Relaxed point defects in Ga2GeO5 (Pnnm)

Each is one defect in a periodic cell, named by the atoms that it adds and removes. Nearby atoms may have rearranged, and its site needn't be the most stable one. Unless it was free, the lattice is the bulk crystal's, which may come from another functional.

N in place of one O atom (Ga16Ge8NO39, charge -1), loosely relaxed in r2SCAN:
64
Lattice="8.1202 0 5.8425 -8.1202 0 5.8425 0 -8.2859 5.8425" pbc="T T T"
O -0.545 -1.15 2.919
O -2.216 -3.107 4.363
O 1.817 -1.032 4.41
Ga 0.021 -0.019 4.42
O 0.569 -7.128 5.84
Ge -2 -6.227 5.844
Ga 1.042 -5.259 5.839
O 0.798 -3.296 5.826
O -4.607 -2.983 5.839
Ga -1.057 -2.957 5.841
N 3.651 -2.943 5.84
Ge 2.104 -2.086 5.838
O -0.68 -1.102 5.839
O -0.829 -4.933 5.857
Ga -0.004 -8.279 7.27
O -1.86 -7.247 7.278
O 2.164 -5.165 7.338
Ga -4.06 -4.137 7.34
Ga 4.038 -4.102 7.297
O -2.221 -3.096 7.317
O -6.27 -1.015 7.267
O 1.81 -1.041 7.271
Ga 0.022 -0.022 7.26
O 6.017 -3.173 7.383
O 4.624 -5.274 8.74
O -4.665 -2.993 8.725
Ga 2.986 -1.159 8.737
O 4.871 -0.813 8.743
O 3.245 -7.478 8.757
Ga -3.005 -7.123 8.774
O 0.546 -7.129 8.764
Ga 5.116 -7.121 8.751
Ge -6.061 -6.192 8.758
Ge 2.059 -6.19 8.76
O -3.495 -5.275 8.781
O 3.455 -2.993 8.799
Ge -2.057 -2.092 8.763
Ge 6.065 -2.093 8.766
Ga -5.134 -1.158 8.783
O -0.546 -1.15 8.764
O -3.249 -0.81 8.803
O -2.102 -3.179 10.141
O -1.829 -7.261 10.235
O 6.266 -7.236 10.245
O -5.951 -5.175 10.185
O 2.209 -5.181 10.202
Ga -4.079 -4.103 10.226
Ga 4.062 -4.138 10.183
O 1.853 -1.009 10.254
O 0.614 -7.153 11.683
Ge -1.997 -6.259 11.685
O -3.532 -5.401 11.684
Ga 1.054 -5.3 11.683
O 4.599 -5.3 11.684
O -0.808 -4.97 11.688
O 0.816 -3.328 11.676
Ga -1.058 -2.991 11.683
Ge 2.004 -2.044 11.68
O -0.607 -1.129 11.682
O -1.833 -7.267 13.131
O 2.207 -5.173 13.165
O 3.245 -7.479 14.583
O 0.546 -7.13 14.599
Ga -0.004 -8.277 16.095

N in place of one O atom (Ga16Ge8NO39, charge +1), loosely relaxed in r2SCAN:
64
Lattice="8.1202 0 5.8425 -8.1202 0 5.8425 0 -8.2859 5.8425" pbc="T T T"
O -0.596 -1.106 2.936
Ge -2.111 -2.047 2.98
O -3.294 -0.802 3.378
O -2.115 -3.226 4.336
O 1.763 -1.143 4.386
N 0.356 -6.907 5.843
O -0.649 -5.739 5.843
Ga 1.358 -5.283 5.841
O 0.651 -3.49 5.842
O 3.359 -3.089 5.842
O -4.564 -2.942 5.842
Ga -1.126 -2.848 5.843
Ge 1.857 -2.137 5.843
Ge -6.076 -1.971 5.841
O -0.542 -1.103 5.844
Ga -0.043 -8.247 7.292
O -2.061 -7.503 7.288
Ga -4.051 -4.13 7.345
Ga 4.122 -4.117 7.343
O -2.114 -3.226 7.35
O 5.853 -2.962 7.311
O 1.763 -1.142 7.299
O -6.246 -0.903 7.255
O 2.356 -5.226 7.382
O -3.293 -0.805 8.31
Ge -2.108 -2.047 8.706
O 0.566 -7.093 8.774
Ge 2.102 -6.201 8.838
O -3.435 -5.288 8.767
O 4.686 -5.29 8.761
O -4.591 -2.971 8.77
O 3.532 -2.97 8.758
Ga -5.137 -1.147 8.764
O -0.594 -1.106 8.752
Ga 2.983 -1.144 8.763
Ga -3.023 -7.148 8.851
O 3.259 -7.501 9.078
O -5.764 -5.226 10.144
O 6.058 -7.504 10.243
O -1.762 -7.162 10.249
O 2.221 -5.084 10.197
Ga -3.998 -4.117 10.185
Ga 4.068 -4.133 10.183
O -2.268 -2.963 10.216
Ga 0.025 -8.233 10.253
O 1.877 -0.897 10.273
O 0.64 -7.091 11.685
Ge 5.863 -6.523 11.686
Ge -1.925 -6.164 11.687
O -3.45 -5.253 11.686
O 4.648 -5.263 11.686
Ga 1.08 -5.211 11.683
O -0.781 -4.843 11.69
O 0.85 -3.244 11.676
Ga -1.046 -2.901 11.685
O -0.546 -1.091 11.686
Ga 0.027 -8.233 13.118
O -1.763 -7.164 13.123
O 2.22 -5.079 13.171
O 3.26 -7.498 14.286
Ga -3.023 -7.151 14.521
Ge 2.102 -6.199 14.528
O 0.567 -7.092 14.596
Ga -0.043 -8.245 16.079

N in place of one O atom (Ga16Ge8NO39, charge +3, atomic moments summing to 1.6 μB), loosely relaxed in r2SCAN:
64
Lattice="8.1202 0 5.8425 -8.1202 0 5.8425 0 -8.2859 5.8425" pbc="T T T"
Ga 0.035 -0.021 1.469
O -0.749 -1.002 2.969
O -3.465 -0.623 3.084
O 1.802 -1.135 4.336
O -2.308 -2.978 4.425
O -0.771 -4.858 5.646
Ge -1.902 -6.187 5.826
O -4.688 -2.974 5.799
Ge 1.932 -2.137 5.761
O 0.568 -7.102 5.909
O 3.478 -2.987 5.855
Ga -1.085 -2.948 5.891
O -0.444 -1.131 5.874
Ga 1.053 -5.265 5.973
O 0.79 -3.275 6.384
N 2.329 -0.729 7.144
Ga -4.111 -4.07 7.243
O -1.775 -7.16 7.3
O 5.756 -2.93 7.338
O 2.299 -5.214 7.364
Ga 4.062 -4.182 7.357
O -2.217 -3.139 7.386
O -6.368 -1.23 7.363
O 3.298 -7.581 8.594
Ga -5.066 -1.226 8.747
Ga -2.808 -7.156 8.808
O 0.62 -7.162 8.782
Ga 5.13 -7.193 8.828
Ge 2.153 -6.267 8.772
Ge -6.012 -5.881 8.786
O -4.112 -5.831 8.839
O 4.698 -5.32 8.792
O -4.561 -3.121 8.776
O 3.47 -3.066 8.8
Ge -1.979 -2.135 8.836
Ge 5.899 -1.985 8.818
O -0.485 -1.105 8.767
Ga 2.946 -1.369 8.957
O -3.198 -0.89 9.003
O 6.379 -7.233 10.247
Ga 4.074 -4.22 10.231
O -2.152 -3.291 10.186
Ga 0.023 -8.237 10.27
O -1.723 -7.061 10.281
O 2.345 -5.337 10.257
O -6.048 -4.944 10.271
Ga -4.081 -4.136 10.274
O 1.9 -0.898 10.344
O 0.741 -3.367 11.217
Ga 1.038 -5.253 11.634
O 0.557 -7.09 11.714
O -3.5 -5.291 11.684
Ga -1.1 -2.99 11.74
Ge 1.867 -2.105 11.681
O -0.5 -1.173 11.713
Ge -1.955 -6.157 11.785
O 4.676 -5.279 11.764
O -0.804 -4.893 12.15
O 3.036 -8.075 12.582
Ga -0.153 -8.147 13.137
O -1.893 -7.322 13.134
O 2.125 -4.958 13.138
O 0.933 -7.214 14.598
Ga 0.053 -8.236 16.14

N in place of one O atom (Ga16Ge8NO39, atomic moments summing to 0.7 μB), loosely relaxed in r2SCAN:
64
Lattice="8.1202 0 5.8425 -8.1202 0 5.8425 0 -8.2859 5.8425" pbc="T T T"
O -0.571 -1.14 2.882
O -2.282 -2.994 4.34
O 1.778 -1.15 4.38
Ga -0.013 -0.026 4.403
O -0.794 -4.918 5.534
O 0.576 -7.116 5.833
Ga -1.074 -2.975 5.808
O 3.502 -3.001 5.848
O -0.63 -1.132 5.828
Ga 1.07 -5.277 5.867
O -4.625 -2.988 5.867
Ge -6.144 -2.058 5.92
Ge 1.986 -2.068 5.876
O 0.797 -3.335 6.148
Ga 0.005 -8.24 7.27
O -1.775 -7.127 7.267
O 2.283 -5.282 7.334
Ga -4.046 -4.166 7.327
Ga 4.069 -4.171 7.326
O -2.169 -3.2 7.321
O 5.942 -3.192 7.317
O -6.229 -0.919 7.273
N 1.816 -0.931 7.317
O -3.252 -0.777 8.442
O 4.864 -0.772 8.47
Ga -2.984 -7.116 8.736
Ga 5.141 -7.128 8.732
O -4.622 -2.975 8.746
Ge -2.088 -2.071 8.686
Ge 6.029 -2.069 8.685
O -0.57 -1.139 8.74
O 0.574 -7.13 8.787
Ge -6.039 -6.188 8.847
Ge 2.095 -6.202 8.837
O -3.457 -5.277 8.767
O 4.647 -5.292 8.764
O 3.496 -2.984 8.752
Ga -5.115 -1.136 8.767
Ga 3.011 -1.133 8.812
O -4.852 -7.465 9.076
O 3.27 -7.487 9.07
O -1.876 -7.33 10.238
O 6.234 -7.346 10.248
O -5.941 -5.053 10.205
O 2.181 -5.068 10.198
Ga -4.046 -4.105 10.183
Ga 4.063 -4.105 10.188
O -2.273 -2.982 10.192
Ga 0 -0.017 10.25
O 1.788 -1.136 10.265
O -0.788 -4.921 11.383
Ge -1.96 -6.21 11.607
Ge 6.158 -6.21 11.606
O 0.596 -7.125 11.659
O -3.483 -5.29 11.653
Ga 1.079 -5.283 11.71
O 4.635 -5.284 11.653
Ga -1.06 -2.983 11.66
O -0.569 -1.142 11.691
O 0.804 -3.344 11.998
Ga 0.002 -8.242 13.108
O -1.761 -7.125 13.111
O 2.29 -5.289 13.176
O 0.55 -7.092 14.651

N in place of one O atom (Ga16Ge8NO39, charge +2, atomic moments summing to 0.8 μB), loosely relaxed in r2SCAN:
64
Lattice="8.1202 0 5.8425 -8.1202 0 5.8425 0 -8.2859 5.8425" pbc="T T T"
Ga -0.059 -0.034 1.494
O -0.604 -1.147 2.951
O -3.297 -0.809 3.38
O -2.133 -3.248 4.348
O 1.753 -1.147 4.376
O -0.781 -5.697 5.833
O 3.302 -3.15 5.845
O -4.575 -2.963 5.844
Ga -1.142 -2.856 5.845
Ge 1.841 -2.118 5.845
O -0.522 -1.123 5.841
N 0.255 -6.588 5.861
Ga 1.517 -5.152 5.85
O 0.642 -3.489 5.86
Ge -6.063 -1.968 5.86
O -6.244 -0.852 7.244
O -2.04 -7.538 7.289
Ga -4.066 -4.16 7.343
Ga 4.17 -4.13 7.347
O -2.147 -3.249 7.332
O 5.869 -2.966 7.303
O 1.76 -1.134 7.306
O 2.448 -5.288 7.396
O -3.309 -0.77 8.239
O 0.565 -7.114 8.718
O 3.564 -2.975 8.75
Ge -2.18 -2.056 8.667
O -0.63 -1.149 8.701
O -3.405 -5.299 8.759
O 4.722 -5.297 8.776
O -4.535 -2.945 8.762
Ge 5.984 -2.074 8.839
Ga 2.985 -1.157 8.764
Ga -5.137 -1.123 8.764
Ga -3.02 -7.164 8.858
Ge 2.108 -6.222 8.859
O 3.272 -7.496 9.162
O -5.696 -5.249 10.13
O 6.084 -7.545 10.222
O -1.751 -7.201 10.245
O 2.187 -5.051 10.177
Ga -3.953 -4.109 10.178
Ga 4.059 -4.149 10.182
O -2.289 -2.901 10.228
Ga -0.07 -0.068 10.165
Ga 0.017 -8.244 10.252
O 1.847 -0.925 10.27
O -0.768 -4.83 11.543
O 0.636 -7.085 11.683
Ge 5.76 -6.615 11.675
Ge -1.89 -6.163 11.661
O 4.577 -5.333 11.68
O -3.41 -5.244 11.678
Ga 1.079 -5.191 11.685
Ga -1.045 -2.898 11.678
O -0.53 -1.035 11.678
O 0.838 -3.214 11.8
Ga 0.017 -8.235 13.109
O -1.715 -7.126 13.127
O 2.204 -5.093 13.189
O 3.264 -7.513 14.275
Ga -3.015 -7.148 14.498
Ge 2.107 -6.226 14.534
O 0.566 -7.125 14.668
